Relaxed point defects in Pd8Cu2In (C2/m)

Each is one defect in a periodic cell, named by the atoms that it adds and removes. Nearby atoms may have rearranged, and its site needn't be the most stable one. Unless it was free, the lattice is the bulk crystal's, which may come from another functional.

One interstitial Be atom (BeCu12In6Pd48), relaxed in r2SCAN with the lattice free:
67
Lattice="-5.1361 -5.9211 -5.937 5.1361 -5.9211 5.937 -13.9182 0 0.0717" pbc="T T T"
Pd -7.862 -5.98 -5.453
Pd -10.458 -5.927 -4.714
Pd -13.261 -5.923 -4.268
Cu -8.96 -7.906 -3.762
Cu -15.895 -5.945 -3.739
Cu -9.019 -3.949 -3.737
Pd -4.597 -6.051 -3.175
Pd -11.591 -3.949 -3.15
Be -4.771 -3.949 -3.233
Pd -11.575 -7.898 -3.149
Pd -14.414 -7.903 -2.697
Pd -7.489 -5.939 -2.732
Pd -14.411 -3.949 -2.698
Cu -3.104 -7.936 -2.152
Cu -10.1 -5.928 -2.113
Cu -2.999 -3.949 -2.089
Pd -12.743 -9.871 -1.584
Pd -5.786 -7.914 -1.585
Pd -12.745 -5.927 -1.574
Pd -12.745 -1.972 -1.574
Pd -5.921 -3.949 -1.482
Pd -1.606 -9.871 -1.207
Pd -8.583 -7.9 -1.158
Pd -1.616 -5.941 -1.194
Pd -8.623 -3.949 -1.162
Pd -1.616 -1.958 -1.194
Pd -4.22 -9.871 -0.468
Pd -11.193 -7.884 -0.46
Pd -4.262 -5.9 -0.483
Pd -11.213 -3.949 -0.463
Pd -4.262 -1.998 -0.483
In -6.933 -9.871 0.04
In -13.91 -7.895 0.073
In -6.974 -5.963 0.051
In -13.923 -3.949 0.058
In -6.974 -1.936 0.051
In -13.91 -0.004 0.073
Pd -9.616 -9.871 0.529
Pd -2.726 -7.84 0.484
Pd -9.664 -5.917 0.541
Pd -2.709 -3.949 0.519
Pd -9.664 -1.981 0.541
Pd -12.199 -9.871 1.166
Pd -5.322 -7.893 1.224
Pd -12.274 -5.893 1.223
Pd -5.322 -3.949 1.245
Pd -12.274 -2.005 1.223
Pd -1.371 -9.871 1.542
Pd -1.178 -5.904 1.632
Pd -8.115 -3.949 1.648
Pd -1.178 -1.995 1.632
Pd -8.125 -7.896 1.669
Cu -10.759 -7.875 2.198
Cu -3.824 -5.914 2.175
Cu -10.765 -3.949 2.198
Pd 0.539 -7.769 2.762
Pd -6.439 -5.922 2.788
Pd 0.519 -3.949 2.757
Pd -2.353 -7.88 3.205
Pd -9.278 -5.917 3.24
Pd -2.337 -3.949 3.221
Cu -4.964 -7.892 3.824
Cu 2.032 -5.883 3.785
Cu -4.962 -3.949 3.839
Pd -0.65 -5.905 4.352
Pd -3.447 -5.92 4.779
Pd -6.057 -5.936 5.477
